Relaxed structures from a DFT study of atomic B adsorbed on Ru(10-11)

They can include metastable forms and reference structures, such as a clean host or a free molecule. Learned potentials proposed many of the starting structures, and made any amorphous part.

A slab (BRu56), relaxed in rev-vdW-DF2 with the first 28 atoms held:
57
Lattice="9.7555 0 0 -4.8777 9.4871 0 0 0 20" pbc="T T F"
Ru 3.493 0 6
Ru 8.371 1.355 6
Ru 3.493 2.711 6
Ru -1.385 4.066 6
Ru 3.493 5.421 6
Ru -1.385 6.777 6
Ru 3.493 8.132 6
Ru 0.866 0 6.343
Ru 5.743 1.355 6.343
Ru 0.866 2.711 6.343
Ru 5.744 4.066 6.343
Ru 0.866 5.421 6.343
Ru 5.744 6.777 6.343
Ru 0.866 8.132 6.343
Ru 7.241 0 8.058
Ru 2.363 1.355 8.058
Ru 7.241 2.711 8.058
Ru 2.363 4.066 8.058
Ru -2.515 5.421 8.058
Ru 2.363 6.777 8.058
Ru -2.515 8.132 8.058
Ru 4.614 0 8.401
Ru -0.264 1.355 8.401
Ru 4.614 2.711 8.401
Ru -0.264 4.066 8.401
Ru 4.614 5.421 8.401
Ru -0.264 6.777 8.401
Ru 4.614 8.132 8.401
Ru 1.235 2.712 10.135
Ru 6.104 4.077 10.141
Ru 6.103 6.779 10.14
Ru 1.233 8.145 10.136
Ru 1.218 0.004 10.154
Ru 6.097 1.365 10.155
Ru 1.234 5.426 10.158
Ru 8.352 0.021 10.478
Ru 3.476 1.345 10.48
Ru -1.399 2.722 10.494
Ru 3.478 4.07 10.475
Ru -1.402 5.426 10.495
Ru 3.477 6.784 10.477
Ru -1.399 8.127 10.497
Ru 5.004 0.009 12.141
Ru 0.131 1.359 12.141
Ru 4.978 2.716 12.141
Ru 5.006 5.428 12.143
Ru 4.975 8.14 12.142
Ru 0.192 4.046 12.197
Ru 0.195 6.806 12.197
Ru 2.332 0.004 12.426
Ru 7.21 1.359 12.428
Ru 2.359 2.702 12.436
Ru 2.392 5.425 12.437
Ru 2.357 8.155 12.435
Ru 7.189 4.001 12.472
Ru -2.569 6.853 12.47
B -1.155 5.426 13.01

A slab (BRu56), relaxed in rev-vdW-DF2 with the first 28 atoms held:
57
Lattice="9.7555 0 0 -4.8777 9.4871 0 0 0 20" pbc="T T F"
Ru 3.493 0 6
Ru 8.371 1.355 6
Ru 3.493 2.711 6
Ru -1.385 4.066 6
Ru 3.493 5.421 6
Ru -1.385 6.777 6
Ru 3.493 8.132 6
Ru 0.866 0 6.343
Ru 5.743 1.355 6.343
Ru 0.866 2.711 6.343
Ru 5.744 4.066 6.343
Ru 0.866 5.421 6.343
Ru 5.744 6.777 6.343
Ru 0.866 8.132 6.343
Ru 7.241 0 8.058
Ru 2.363 1.355 8.058
Ru 7.241 2.711 8.058
Ru 2.363 4.066 8.058
Ru -2.515 5.421 8.058
Ru 2.363 6.777 8.058
Ru -2.515 8.132 8.058
Ru 4.614 0 8.401
Ru -0.264 1.355 8.401
Ru 4.614 2.711 8.401
Ru -0.264 4.066 8.401
Ru 4.614 5.421 8.401
Ru -0.264 6.777 8.401
Ru 4.614 8.132 8.401
Ru 1.233 0.006 10.15
Ru 6.101 1.365 10.145
Ru 1.225 5.426 10.145
Ru 6.111 6.784 10.149
Ru 1.215 2.715 10.153
Ru 6.095 4.074 10.154
Ru 1.237 8.138 10.186
Ru 8.353 0.012 10.475
Ru 3.46 1.373 10.469
Ru 8.351 2.713 10.5
Ru 3.475 4.072 10.499
Ru -1.416 5.414 10.474
Ru 3.478 6.772 10.471
Ru -1.385 8.135 10.489
Ru 5.012 2.727 12.145
Ru 0.136 4.062 12.146
Ru 5.032 8.134 12.137
Ru 4.979 0.046 12.186
Ru 0.123 1.353 12.153
Ru 4.999 5.433 12.153
Ru 0.107 6.744 12.191
Ru 2.322 0.012 12.429
Ru 7.234 1.408 12.43
Ru 2.34 2.704 12.427
Ru 7.217 4.085 12.428
Ru 2.357 5.379 12.428
Ru -2.554 6.776 12.431
Ru 2.458 8.137 12.492
B 0.729 8.149 13.521
